Relaxed structures: Fm-3m Cu(100) on R-3m Ba3Nb2O8(01-12)

15 cells of Cu(100) on 2 of Ba3Nb2O8(01-12), with [011] along [01-1-1]; the film is strained by +4.5% and −4.8% in the plane and +0.0% along its normal. The learned potential PET-MAD placed the film on the substrate, for up to three pairs of terminations. DFT then relaxed up to 6 Å on each side of the interface, with the rest of the substrate held and the rest of the film rigid, and the same atoms of each slab alone.

The interface (Ba24Cu105Nb16O64), relaxed in r2SCAN+rVV10:
209
Lattice="0 7.9162 0 -12.0121 0 0 0 0 44.8" pbc="T T F"
O -6.554 5.894 6.912
O -0.548 5.894 6.912
Ba -8.877 4.947 7.488
Ba -2.871 4.947 7.488
O -6.55 0.85 7.879
O -0.544 0.85 7.879
Nb -6.055 7.051 8.245
Nb -0.049 7.051 8.245
O -10.221 6.821 8.713
O -4.215 6.821 8.713
O -10.353 3.398 9.077
O -4.347 3.398 9.077
O -7.542 3.591 9.209
O -1.536 3.591 9.209
Ba -8.752 1.135 9.355
Ba -2.746 1.135 9.355
O -7.221 6.671 9.656
O -1.215 6.671 9.656
Nb -11.928 3.256 10.061
Nb -5.923 3.256 10.061
O -6.07 1.651 10.959
O -0.064 1.651 10.959
Ba -8.991 5.156 11.103
Ba -2.985 5.156 11.103
O -11.775 4.549 11.376
O -5.769 4.549 11.376
O -9.079 7.822 11.713
O -3.073 7.822 11.713
Ba -6.01 7.215 12.068
Ba -0.004 7.215 12.068
O -8.968 2.883 12.268
O -2.962 2.883 12.268
Nb -9.009 1.216 13.034
Nb -3.003 1.216 13.034
O -10.517 5.683 13.746
O -7.501 5.683 13.746
O -4.511 5.683 13.746
O -1.495 5.683 13.746
Ba -6.006 3.359 13.918
Ba 0 3.359 13.918
O -10.517 1.036 14.09
O -7.501 1.036 14.09
O -4.511 1.036 14.09
O -1.495 1.036 14.09
Nb -9.009 5.503 14.802
Nb -3.003 5.503 14.802
O -9.009 3.849 15.608
O -3.003 3.849 15.608
Ba -6.006 7.45 15.782
Ba 0 7.45 15.782
O -9.009 6.827 16.094
O -3.003 6.827 16.094
O -6.006 2.17 16.418
O 0 2.17 16.418
Ba -9.009 1.547 16.73
Ba -3.003 1.547 16.73
O -6.006 5.148 16.904
O 0 5.148 16.904
Nb -6.006 3.494 17.709
Nb 0 3.494 17.709
O -10.504 0.045 18.422
O -7.514 0.045 18.422
O -4.498 0.045 18.422
O -1.508 0.045 18.422
Ba -9.009 5.638 18.594
Ba -3.003 5.638 18.594
O -10.504 3.314 18.766
O -7.514 3.314 18.766
O -4.498 3.314 18.766
O -1.508 3.314 18.766
Nb -6.006 7.781 19.478
Nb 0 7.781 19.478
O -6.015 6.054 20.083
O -0.07 6.111 20.241
Ba -9.002 1.807 20.464
Ba -3.006 1.778 20.482
O -0.044 1.2 20.772
O -5.934 1.106 20.87
O -9.117 4.425 21.097
O -3.098 4.431 21.11
Ba -0.038 3.822 21.347
Ba -5.998 3.859 21.332
O -9.304 7.366 21.373
O -2.829 7.387 21.609
Nb -9.104 5.809 22.322
Nb -3.047 5.746 22.416
O -7.625 2.333 22.989
Ba -0.157 7.822 23.115
O -1.655 2.165 23.189
O -7.458 5.773 23.168
O -10.614 2.107 23.332
O -10.646 5.596 23.322
O -4.657 5.687 23.318
O -4.626 2.566 23.429
O -1.484 5.454 23.359
Ba -5.991 0.099 23.529
Nb -8.97 2.036 24.223
Nb -3.09 2.115 24.371
Ba -11.972 4.016 24.834
Ba -6.249 4.276 24.816
O -8.481 0.443 25.019
O -3.447 0.428 25.004
O -8.861 3.496 25.352
O -2.619 3.317 25.735
Cu -8.637 0.319 27.071
Cu -3.828 0.335 27.082
Cu -8.679 3.149 27.317
Cu -3.897 3.139 27.336
Cu -1.407 0.433 27.386
Cu -11.055 0.514 27.372
Cu -6.227 0.532 27.374
Cu -1.455 3.06 27.437
Cu -8.659 5.742 27.427
Cu -3.868 5.754 27.433
Cu -11.068 5.818 27.472
Cu -6.256 5.84 27.503
Cu -1.446 5.818 27.458
Cu -11.076 3.085 27.564
Cu -6.26 3.097 27.552
Cu -2.674 1.74 29.112
Cu -9.826 1.753 29.119
Cu -7.49 1.765 29.105
Cu -5.019 1.768 29.109
Cu -9.837 7.133 29.12
Cu -7.471 7.149 29.123
Cu -2.665 7.112 29.131
Cu -5.034 7.154 29.127
Cu -0.271 1.768 29.17
Cu -9.859 4.448 29.169
Cu -7.475 4.442 29.166
Cu -5.043 4.446 29.165
Cu -2.661 4.429 29.158
Cu -0.271 4.455 29.159
Cu -0.241 7.108 29.186
Cu -11.054 0.498 30.936
Cu -8.655 0.488 30.949
Cu -6.257 0.506 30.923
Cu -3.856 0.488 30.947
Cu -1.458 0.483 30.949
Cu -11.062 3.114 30.925
Cu -8.66 3.11 30.93
Cu -6.258 3.107 30.916
Cu -3.856 3.107 30.926
Cu -1.459 3.113 30.926
Cu -11.057 5.767 30.928
Cu -8.657 5.781 30.93
Cu -6.258 5.783 30.908
Cu -3.857 5.777 30.93
Cu -1.457 5.767 30.933
Cu -9.861 1.806 32.709
Cu -7.459 1.806 32.709
Cu -5.056 1.806 32.709
Cu -2.654 1.806 32.709
Cu -0.251 1.806 32.709
Cu -9.861 4.445 32.709
Cu -7.459 4.445 32.709
Cu -5.056 4.445 32.709
Cu -2.654 4.445 32.709
Cu -0.251 4.445 32.709
Cu -9.861 7.084 32.709
Cu -7.459 7.084 32.709
Cu -5.056 7.084 32.709
Cu -2.654 7.084 32.709
Cu -0.251 7.084 32.709
Cu -11.062 0.487 34.464
Cu -8.659 0.487 34.464
Cu -6.257 0.487 34.464
Cu -3.855 0.487 34.464
Cu -1.452 0.487 34.464
Cu -11.062 3.126 34.464
Cu -8.659 3.126 34.464
Cu -6.257 3.126 34.464
Cu -3.855 3.126 34.464
Cu -1.452 3.126 34.464
Cu -11.062 5.765 34.464
Cu -8.659 5.765 34.464
Cu -6.257 5.765 34.464
Cu -3.855 5.765 34.464
Cu -1.452 5.765 34.464
Cu -9.861 1.805 36.24
Cu -7.459 1.805 36.24
Cu -5.056 1.805 36.24
Cu -2.654 1.805 36.24
Cu -0.252 1.805 36.24
Cu -9.861 4.444 36.24
Cu -7.459 4.444 36.24
Cu -5.056 4.444 36.24
Cu -2.654 4.444 36.24
Cu -0.252 4.444 36.24
Cu -9.861 7.082 36.24
Cu -7.459 7.082 36.24
Cu -5.056 7.082 36.24
Cu -2.654 7.082 36.24
Cu -0.252 7.082 36.24
Cu -11.061 0.486 37.958
Cu -8.659 0.486 37.958
Cu -6.256 0.486 37.958
Cu -3.854 0.486 37.958
Cu -1.451 0.486 37.958
Cu -11.061 3.124 37.958
Cu -8.659 3.124 37.958
Cu -6.256 3.124 37.958
Cu -3.854 3.124 37.958
Cu -1.451 3.124 37.958
Cu -11.061 5.763 37.958
Cu -8.659 5.763 37.958
Cu -6.256 5.763 37.958
Cu -3.854 5.763 37.958
Cu -1.451 5.763 37.958

The strained slab of Fm-3m Cu(100) alone (Cu105), relaxed in r2SCAN+rVV10:
105
Lattice="0 7.9162 0 -12.0121 0 0 0 0 24" pbc="T T F"
Cu -11.064 0.498 6.712
Cu -8.662 0.492 6.712
Cu -6.26 0.495 6.712
Cu -3.857 0.494 6.711
Cu -1.454 0.486 6.711
Cu -11.063 3.136 6.711
Cu -8.661 3.131 6.711
Cu -6.258 3.134 6.711
Cu -3.856 3.134 6.711
Cu -1.454 3.126 6.711
Cu -11.065 5.776 6.711
Cu -8.663 5.77 6.711
Cu -6.26 5.773 6.711
Cu -3.857 5.768 6.711
Cu -1.455 5.763 6.711
Cu -9.863 1.814 8.441
Cu -7.46 1.814 8.441
Cu -5.058 1.814 8.441
Cu -2.656 1.81 8.44
Cu -0.254 1.812 8.441
Cu -2.656 4.448 8.442
Cu -0.254 4.449 8.441
Cu -9.864 4.452 8.441
Cu -7.461 4.452 8.441
Cu -5.059 4.452 8.442
Cu -9.863 7.091 8.441
Cu -7.461 7.09 8.441
Cu -5.058 7.09 8.44
Cu -2.656 7.087 8.44
Cu -0.254 7.089 8.441
Cu -11.065 0.493 10.227
Cu -8.662 0.494 10.227
Cu -6.26 0.493 10.227
Cu -3.857 0.492 10.227
Cu -1.455 0.492 10.227
Cu -11.065 3.132 10.227
Cu -8.662 3.133 10.228
Cu -6.26 3.133 10.227
Cu -3.857 3.131 10.228
Cu -1.455 3.131 10.227
Cu -11.065 5.771 10.227
Cu -8.662 5.772 10.227
Cu -6.26 5.771 10.227
Cu -3.857 5.77 10.228
Cu -1.455 5.77 10.227
Cu -9.863 1.813 12.001
Cu -7.461 1.813 12.001
Cu -5.059 1.813 12.001
Cu -2.656 1.813 12.001
Cu -0.254 1.813 12.001
Cu -9.863 4.451 12.001
Cu -7.461 4.451 12.001
Cu -5.059 4.451 12.001
Cu -2.656 4.451 12.001
Cu -0.254 4.451 12.001
Cu -9.863 7.09 12.001
Cu -7.461 7.09 12.001
Cu -5.059 7.09 12.001
Cu -2.656 7.09 12.001
Cu -0.254 7.09 12.001
Cu -11.064 0.494 13.755
Cu -8.662 0.494 13.755
Cu -6.259 0.494 13.755
Cu -3.857 0.494 13.755
Cu -1.454 0.494 13.755
Cu -11.064 3.132 13.755
Cu -8.662 3.132 13.755
Cu -6.259 3.132 13.755
Cu -3.857 3.132 13.755
Cu -1.454 3.132 13.755
Cu -11.064 5.771 13.755
Cu -8.662 5.771 13.755
Cu -6.259 5.771 13.755
Cu -3.857 5.771 13.755
Cu -1.454 5.771 13.755
Cu -9.864 1.811 15.532
Cu -7.461 1.811 15.532
Cu -5.059 1.811 15.532
Cu -2.656 1.811 15.532
Cu -0.254 1.811 15.532
Cu -9.864 4.45 15.532
Cu -7.461 4.45 15.532
Cu -5.059 4.45 15.532
Cu -2.656 4.45 15.532
Cu -0.254 4.45 15.532
Cu -9.864 7.089 15.532
Cu -7.461 7.089 15.532
Cu -5.059 7.089 15.532
Cu -2.656 7.089 15.532
Cu -0.254 7.089 15.532
Cu -11.063 0.492 17.25
Cu -8.661 0.492 17.25
Cu -6.258 0.492 17.25
Cu -3.856 0.492 17.25
Cu -1.454 0.492 17.25
Cu -11.063 3.131 17.25
Cu -8.661 3.131 17.25
Cu -6.258 3.131 17.25
Cu -3.856 3.131 17.25
Cu -1.454 3.131 17.25
Cu -11.063 5.769 17.25
Cu -8.661 5.769 17.25
Cu -6.258 5.769 17.25
Cu -3.856 5.769 17.25
Cu -1.454 5.769 17.25
